Relaxed point defects in Be2GaCuTe4 (I-4)

Each is one defect in a periodic cell, named by the atoms that it adds and removes. Nearby atoms may have rearranged, and its site needn't be the most stable one. Unless it was free, the lattice is the bulk crystal's, which may come from another functional.

One Cu vacancy (Be16Cu7Ga8Te32), relaxed in r2SCAN:
63
Lattice="-11.6849 0 0 0 -11.6849 0 17.5273 17.5273 11.64" pbc="T T T"
Te -7.184 -7.268 1.495
Te -1.344 -7.271 1.498
Te -4.5 -4.408 1.484
Te 1.343 -4.413 1.493
Te -7.185 -1.434 1.484
Te -1.343 -1.429 1.493
Te -4.501 1.425 1.495
Te 1.344 1.428 1.498
Cu -2.927 -5.835 2.908
Cu 2.914 -5.849 2.912
Be -5.842 -2.921 2.901
Be 0 -2.921 2.91
Cu -2.914 0.006 2.912
Cu 2.927 -0.007 2.908
Be -5.842 2.921 2.91
Be 0 2.921 2.919
Te -1.492 -4.264 4.327
Te 4.349 -4.265 4.322
Te -4.349 -1.577 4.322
Te 1.492 -1.579 4.327
Te -1.487 1.578 4.336
Te 4.347 1.58 4.325
Te -4.347 4.262 4.325
Te 1.487 4.264 4.336
Ga 5.844 0.006 5.825
Be 2.894 2.885 5.844
Be 8.791 2.958 5.844
Ga 5.841 5.836 5.825
Be 2.917 8.76 5.822
Be 8.768 8.768 5.822
Ga 0.044 0.031 5.855
Ga -0.044 5.812 5.855
Te 7.431 1.495 7.32
Te 4.254 4.347 7.32
Te 1.576 7.326 7.315
Te 7.424 7.335 7.316
Te 4.261 10.192 7.316
Te 10.109 10.202 7.315
Te 1.529 1.547 7.374
Te 10.156 4.296 7.374
Cu 5.842 2.921 8.731
Be 8.781 5.816 8.694
Cu 5.842 8.764 8.73
Cu 11.685 8.764 8.729
Be 2.904 11.711 8.694
Be 2.895 5.825 8.765
Be 8.79 11.703 8.765
Te 7.281 4.497 10.145
Te 13.059 4.45 10.086
Te 4.414 7.182 10.143
Te 10.259 7.175 10.14
Te 7.271 10.345 10.143
Te 13.111 10.352 10.14
Te 4.404 13.03 10.145
Te 10.31 13.077 10.086
Be 11.721 5.815 11.616
Ga 8.77 8.762 11.634
Ga 14.6 8.765 11.634
Be 11.649 11.712 11.616
Be 17.523 11.689 11.638
Ga 8.795 14.563 11.605
Ga 14.575 14.65 11.605
Be 5.846 17.523 11.638
